Sr2Au2HfSe5 (C2/m)

Sr2Au2HfSe5 was modelled from Sr2Cu2HfSe5 (C2/m; itself a constructed crystal) by replacing Cu by Au.

PBEsol: plane-wave DFT (our DFT code), gave the structure
HSE06: hybrid DFT (VASP), at the PBEsol geometry
mTASK: meta-GGA DFT (VASP), at the PBEsol geometry
Hartree-Fock: Hartree-Fock theory (VASP), at the PBEsol geometry

Computing times, on virtual CPUs of a shared AMD EPYC server
Method | k-points | One run
PBEsol (our DFT code) | 7×7×7 | 2.6 min on 1 CPU
mTASK (VASP) | 7×7×7 | not given
Hartree-Fock (VASP) | 4×4×4 | not given
HSE06 (VASP) | 4×4×4 | not given
One run is the wall time to compute the 10-atom cell from scratch, at fixed geometry with those k-points, plus any analysis of its bands, orbitals and charges, which differs between methods.

A machine-learned potential finds that this structure, once disturbed, distorts and gains at least 52 meV per atom. mTASK is a more strongly nonlocal form of the meta-GGA TASK, made for the gaps of low-dimensional materials. Hartree-Fock is exact exchange with no correlation, and so no screening. Hartree-Fock typically makes a semiconductor's gap 5.9 eV too wide.

Property | Method and value
Band gap (eV) | PBEsol gives 0.08, HSE06 gives 0.77, mTASK gives 0.81, Hartree-Fock gives 6.23
Formation energy (eV/atom) | PBEsol gives −1.110
Volume per atom (Å³) | PBEsol gives 24.71
Highest TO phonon at Γ (cm⁻¹) | PBEsol gives 195

r2SCAN in our DFT code has no result, as its relaxation didn't settle in 14 steps. The hybrid HSE06 in our DFT code has no result, as its relaxation didn't settle in 14 steps.

At 0 K, PBEsol finds it unstable, with imaginary vibration at the zone centre (down to 47i cm⁻¹).

The crystal is monoclinic (C2/m). Its primitive cell in POSCAR format:
Sr2Au2HfSe5
1.0
0 -4.0798 0
-6.691 2.0399 0.0518
-2.4148 2.0399 -9.0343
Au Se Sr Hf
2 5 2 1
Direct
0.5593 0.8367 0.2819
0.4407 0.1633 0.7181
0.5 0.5 0.5
0.8286 0.93 0.7273
0.1714 0.07 0.2727
0.6232 0.2911 0.9553
0.3768 0.7089 0.0447
0.8467 0.4093 0.284
0.1533 0.5907 0.716
0 0 0